Relaxed structures from a DFT study of Al on Hf's site next to interstitial H in HfZrO4 (Pc); polar orthorhombic phase, Hf and Zr in alternate (001) planes

They can include metastable forms, forms that only their symmetry keeps from distorting, and reference structures, such as a clean host or a free molecule. Many lattices were held, and may come from another functional. Learned potentials proposed many of the starting structures, and made any amorphous part.

A supercell with the defect (1 Al, 1 H, 15 Hf, 64 O and 16 Zr atoms, charge -2), relaxed in r2SCAN:
97
Lattice="10.5309 0 -0.0159 -0.0154 5.0511 10.1562 5.2654 -10.1022 -0.008" pbc="T T T"
Hf 10.673 -8.97 -0.001
Hf 8.038 -6.254 -0.005
Hf 13.315 -6.222 -0.004
Hf 5.39 -3.863 0.017
Hf 10.758 -3.659 0.067
Hf 8.186 -1.228 0.068
Al 2.974 -1.26 0.166
H 10.218 -1.534 0.513
O 1.563 -0.207 1.108
O 11.96 -5.216 1.246
O 9.319 -4.819 1.227
O 6.708 -0.223 1.248
O 6.679 -5.267 1.262
O 4.055 -4.877 1.271
O 4.098 0.134 1.28
O 9.263 0.337 1.304
O 5.984 -7.973 1.798
O 11.223 -7.934 1.78
O 8.616 -7.227 1.8
O 13.83 -7.18 1.817
O 3.324 -2.168 1.803
O 5.929 -2.93 1.862
O 8.537 -2.153 1.899
O 11.234 -2.964 1.972
Zr 10.378 -1.164 2.442
Zr 5.121 -6.272 2.522
Zr 10.384 -6.209 2.499
Zr 7.73 -3.905 2.54
Zr 13.048 -3.856 2.55
Zr 2.511 1.126 2.481
Zr 7.728 1.184 2.54
Zr 5.136 -1.194 2.557
O 6.506 -5.252 3.791
O 11.755 -5.232 3.798
O 3.896 -4.858 3.812
O 9.128 -4.874 3.811
O 1.258 -0.21 3.762
O 6.501 -0.18 3.832
O 3.879 0.195 3.832
O 9.138 0.183 3.817
O 7.191 -7.922 4.309
O 12.427 -7.891 4.329
O 15.083 -7.254 4.309
O 9.836 -7.239 4.352
O 7.186 -2.855 4.353
O 12.488 -2.885 4.419
O 4.547 -2.187 4.368
O 9.832 -2.186 4.357
Hf 8.083 -6.258 5.048
Hf 13.316 -6.197 5.012
Hf 10.725 1.153 5.027
Hf 5.467 -3.872 5.062
Hf 10.705 -3.863 5.077
Hf 2.823 -1.166 5.098
Hf 8.101 -1.175 5.104
Hf 5.469 1.185 5.12
O 6.704 -5.233 6.269
O 11.955 -5.23 6.32
O 14.58 -4.83 6.312
O 11.982 -0.168 6.332
O 9.38 0.191 6.34
O 9.327 -4.868 6.363
O 6.748 -0.134 6.365
O 4.078 0.186 6.363
O 8.535 2.889 6.715
O 5.957 -2.838 6.832
O 0.721 2.203 6.802
O 11.212 -2.875 6.883
O 3.312 -2.158 6.916
O 8.594 -2.2 6.869
O 3.312 2.862 6.858
O 5.934 2.185 6.951
Zr 15.59 -6.247 7.516
Zr 7.714 -3.923 7.641
Zr 12.971 -3.868 7.608
Zr 5.122 -1.18 7.629
Zr 10.343 -1.178 7.645
Zr 10.305 -6.241 7.673
Zr 2.437 1.234 7.66
Zr 7.806 1.289 7.722
O 6.253 -5.092 8.705
O 8.985 0.003 8.843
O 11.665 -5.195 8.868
O 14.299 -4.947 8.902
O 6.405 -0.14 8.919
O 11.663 -0.034 8.913
O 3.778 0.195 8.918
O 8.935 -4.991 8.975
O 9.507 2.484 8.96
O 7.113 -2.829 9.401
O 12.39 -2.818 9.409
O 9.765 -2.27 9.421
O 4.503 -2.209 9.442
O 7.087 2.234 9.521
O 1.856 2.435 9.515
O 4.455 2.856 9.508
Hf 5.417 -3.918 10.125

A supercell with the defect (1 Al, 1 H, 15 Hf, 64 O and 16 Zr atoms, charge -2), relaxed in HSE06:
97
Lattice="10.5309 0 -0.0159 -0.0154 5.0511 10.1562 5.2654 -10.1022 -0.008" pbc="T T T"
Hf 10.674 -8.955 0.014
Hf 8.033 -6.265 0.006
Hf 13.32 -6.232 0.015
Hf 5.389 -3.854 0.031
Hf 10.77 -3.65 0.082
Hf 8.199 -1.243 0.088
Al 2.97 -1.264 0.158
H 10.225 -1.517 0.51
O 1.57 -0.197 1.113
O 9.337 -4.833 1.227
O 6.725 -0.213 1.247
O 6.696 -5.256 1.271
O 11.981 -5.199 1.253
O 4.076 -4.889 1.282
O 4.114 0.136 1.292
O 9.274 0.329 1.32
O 6.003 -7.955 1.783
O 11.247 -7.911 1.769
O 8.636 -7.245 1.789
O 13.851 -7.196 1.808
O 5.95 -2.91 1.848
O 3.341 -2.183 1.781
O 8.561 -2.18 1.89
O 11.258 -2.946 1.965
Zr 5.126 -6.277 2.535
Zr 10.384 -6.207 2.508
Zr 10.379 -1.168 2.453
Zr 2.512 1.124 2.488
Zr 7.73 1.182 2.548
Zr 7.73 -3.907 2.554
Zr 13.055 -3.85 2.562
Zr 5.133 -1.195 2.563
O 6.493 -5.239 3.795
O 11.746 -5.221 3.8
O 3.884 -4.873 3.818
O 9.117 -4.889 3.81
O 1.244 -0.195 3.762
O 6.487 -0.167 3.828
O 3.863 0.178 3.834
O 9.125 0.17 3.821
O 7.186 -7.911 4.293
O 12.424 -7.883 4.317
O 15.081 -7.266 4.297
O 9.832 -7.249 4.338
O 7.18 -2.848 4.34
O 4.54 -2.203 4.345
O 9.829 -2.198 4.341
O 12.485 -2.874 4.404
Hf 13.315 -6.203 5.024
Hf 10.726 1.157 5.036
Hf 8.083 -6.266 5.057
Hf 5.467 -3.869 5.075
Hf 10.71 -3.855 5.088
Hf 2.827 -1.172 5.111
Hf 8.104 -1.181 5.114
Hf 5.473 1.19 5.13
O 6.717 -5.223 6.274
O 11.975 -5.211 6.319
O 14.595 -4.846 6.322
O 12.005 -0.149 6.337
O 9.4 0.171 6.338
O 9.339 -4.88 6.37
O 6.766 -0.119 6.369
O 4.101 0.169 6.368
O 8.549 2.873 6.714
O 5.968 -2.821 6.82
O 0.727 2.217 6.797
O 3.319 2.843 6.845
O 11.227 -2.852 6.866
O 3.326 -2.176 6.902
O 8.606 -2.22 6.853
O 5.944 2.206 6.933
Zr 15.583 -6.254 7.53
Zr 7.708 -3.923 7.647
Zr 12.966 -3.865 7.618
Zr 5.117 -1.184 7.642
Zr 10.295 -6.244 7.683
Zr 10.333 -1.181 7.653
Zr 2.43 1.238 7.674
Zr 7.795 1.292 7.733
O 6.225 -5.068 8.696
O 8.941 -0.028 8.821
O 11.618 -5.153 8.85
O 14.273 -4.966 8.908
O 6.375 -0.121 8.923
O 11.631 -0.016 8.91
O 3.752 0.179 8.922
O 8.899 -5.013 8.974
O 9.506 2.467 8.97
O 7.101 -2.817 9.385
O 12.384 -2.8 9.395
O 9.753 -2.284 9.404
O 4.495 -2.223 9.428
O 7.076 2.256 9.499
O 1.848 2.441 9.497
O 4.448 2.839 9.482
Hf 5.416 -3.914 10.136

A supercell with the defect (1 Al, 1 H, 15 Hf, 64 O and 16 Zr atoms, charge -2), relaxed in PBEsol:
97
Lattice="10.5309 0 -0.0159 -0.0154 5.0511 10.1562 5.2654 -10.1022 -0.008" pbc="T T T"
Hf 10.672 -8.972 -0.004
Hf 8.039 -6.257 -0.005
Hf 13.317 -6.226 -0.005
Hf 5.391 -3.864 0.015
Hf 10.749 -3.673 0.058
Hf 8.191 -1.227 0.067
Al 2.966 -1.263 0.161
H 10.221 -1.508 0.494
O 1.553 -0.209 1.122
O 9.316 -4.826 1.241
O 6.676 -5.269 1.27
O 11.955 -5.22 1.253
O 4.053 -4.878 1.276
O 6.702 -0.225 1.257
O 4.092 0.14 1.29
O 9.256 0.34 1.313
O 5.984 -7.972 1.799
O 11.224 -7.932 1.777
O 8.616 -7.23 1.802
O 13.833 -7.184 1.817
O 3.329 -2.176 1.803
O 5.934 -2.926 1.859
O 8.548 -2.163 1.889
O 11.236 -2.955 1.953
Zr 10.373 -1.159 2.44
Zr 5.116 -6.27 2.521
Zr 10.379 -6.212 2.502
Zr 7.726 -3.909 2.538
Zr 13.038 -3.86 2.543
Zr 2.505 1.127 2.484
Zr 7.719 1.182 2.539
Zr 5.131 -1.192 2.556
O 6.503 -5.252 3.794
O 11.75 -5.231 3.801
O 3.893 -4.855 3.812
O 9.125 -4.874 3.815
O 1.254 -0.21 3.768
O 6.498 -0.181 3.837
O 3.875 0.196 3.837
O 9.134 0.184 3.821
O 7.19 -7.925 4.308
O 12.426 -7.891 4.325
O 9.836 -7.238 4.349
O 15.083 -7.249 4.309
O 7.187 -2.857 4.349
O 9.831 -2.184 4.349
O 12.486 -2.887 4.409
O 4.548 -2.182 4.366
Hf 8.083 -6.258 5.049
Hf 13.317 -6.195 5.009
Hf 10.724 1.154 5.028
Hf 5.467 -3.872 5.059
Hf 10.705 -3.861 5.075
Hf 2.822 -1.167 5.097
Hf 8.101 -1.174 5.104
Hf 5.47 1.183 5.123
O 6.7 -5.233 6.277
O 11.952 -5.229 6.326
O 14.577 -4.831 6.316
O 11.981 -0.167 6.342
O 9.378 0.19 6.349
O 9.324 -4.866 6.369
O 6.748 -0.133 6.373
O 4.076 0.186 6.371
O 8.537 2.889 6.716
O 5.961 -2.838 6.833
O 0.721 2.203 6.806
O 11.216 -2.871 6.88
O 3.316 -2.163 6.913
O 8.597 -2.2 6.872
O 3.314 2.862 6.858
O 5.938 2.188 6.95
Zr 15.588 -6.244 7.514
Zr 7.711 -3.925 7.638
Zr 12.968 -3.869 7.606
Zr 5.12 -1.179 7.629
Zr 10.341 -1.176 7.644
Zr 10.306 -6.236 7.67
Zr 2.435 1.233 7.661
Zr 7.805 1.293 7.725
O 6.265 -5.105 8.713
O 11.671 -5.199 8.872
O 14.307 -4.939 8.902
O 6.411 -0.145 8.923
O 8.999 0.018 8.857
O 11.668 -0.044 8.917
O 3.781 0.193 8.919
O 8.946 -4.981 8.974
O 9.499 2.492 8.959
O 7.115 -2.837 9.4
O 12.391 -2.825 9.405
O 9.767 -2.263 9.419
O 4.506 -2.207 9.438
O 7.086 2.231 9.516
O 1.85 2.419 9.505
O 4.455 2.855 9.494
Hf 5.415 -3.923 10.124

A supercell with the defect (1 Al, 1 H, 15 Hf, 64 O and 16 Zr atoms, charge -2), relaxed in RPBE:
97
Lattice="10.5309 0 -0.0159 -0.0154 5.0511 10.1562 5.2654 -10.1022 -0.008" pbc="T T T"
Hf 13.312 -6.223 -0.02
Hf 5.388 -3.865 0.005
Hf 10.743 -3.665 0.052
Hf 8.189 -1.221 0.052
Al 2.961 -1.258 0.166
H 10.219 -1.536 0.506
O 1.546 -0.224 1.117
O 11.937 -5.232 1.24
O 9.298 -4.81 1.232
O 6.687 -0.237 1.25
O 6.66 -5.278 1.258
O 4.034 -4.868 1.264
O 4.074 0.139 1.273
O 9.248 0.344 1.292
O 5.967 -7.99 1.82
O 11.201 -7.95 1.794
O 8.596 -7.214 1.822
O 13.813 -7.172 1.836
O 3.307 -2.16 1.828
O 5.911 -2.943 1.885
O 8.526 -2.14 1.911
O 11.211 -2.975 1.982
Zr 10.376 -1.159 2.43
Zr 5.113 -6.271 2.508
Zr 10.377 -6.209 2.488
Zr 7.725 -3.906 2.526
Zr 13.037 -3.865 2.534
Zr 5.128 -1.19 2.547
Zr 2.506 1.125 2.477
Zr 7.714 1.179 2.529
O 6.514 -5.269 3.782
O 11.758 -5.246 3.788
O 9.135 -4.857 3.804
O 3.905 -4.841 3.798
O 1.268 -0.228 3.759
O 6.508 -0.198 3.827
O 3.889 0.212 3.824
O 9.145 0.199 3.805
O 12.438 -7.911 4.337
O 15.099 -7.232 4.323
O 1.941 2.157 4.333
O 9.851 -7.22 4.366
O 7.205 -2.874 4.368
O 12.503 -2.907 4.431
O 4.564 -2.161 4.389
O 9.848 -2.162 4.374
Hf 8.083 -6.255 5.039
Hf 13.316 -6.195 4.998
Hf 5.467 -3.871 5.049
Hf 10.723 1.153 5.019
Hf 10.702 -3.864 5.066
Hf 2.818 -1.165 5.088
Hf 8.099 -1.17 5.096
Hf 5.466 1.182 5.114
O 6.687 -5.243 6.269
O 11.933 -5.247 6.319
O 14.562 -4.815 6.304
O 11.96 -0.185 6.334
O 9.357 0.209 6.346
O 9.31 -4.855 6.358
O 6.729 -0.147 6.366
O 4.053 0.203 6.362
O 8.522 2.9 6.721
O 0.714 2.194 6.816
O 5.946 -2.853 6.856
O 11.199 -2.89 6.905
O 8.583 -2.185 6.894
O 3.299 -2.146 6.938
O 3.304 2.877 6.875
O 5.925 2.17 6.976
Zr 15.594 -6.235 7.501
Zr 7.715 -3.926 7.631
Zr 12.971 -3.874 7.594
Zr 5.119 -1.174 7.619
Zr 10.345 -1.172 7.636
Zr 2.436 1.23 7.648
Zr 10.309 -6.235 7.661
Zr 7.81 1.288 7.715
O 6.294 -5.14 8.721
O 11.704 -5.233 8.871
O 14.328 -4.925 8.887
O 6.428 -0.16 8.91
O 11.685 -0.056 8.908
O 9.024 0.039 8.861
O 3.795 0.211 8.907
O 9.505 2.509 8.95
O 8.97 -4.961 8.963
O 7.135 -2.855 9.417
O 12.408 -2.849 9.421
O 9.788 -2.243 9.44
O 4.524 -2.188 9.458
O 7.102 2.208 9.542
O 1.864 2.415 9.524
O 4.464 2.88 9.523
Hf 5.423 -3.926 10.113
Hf 10.658 -3.932 10.137
Hf 8.026 -1.199 10.143
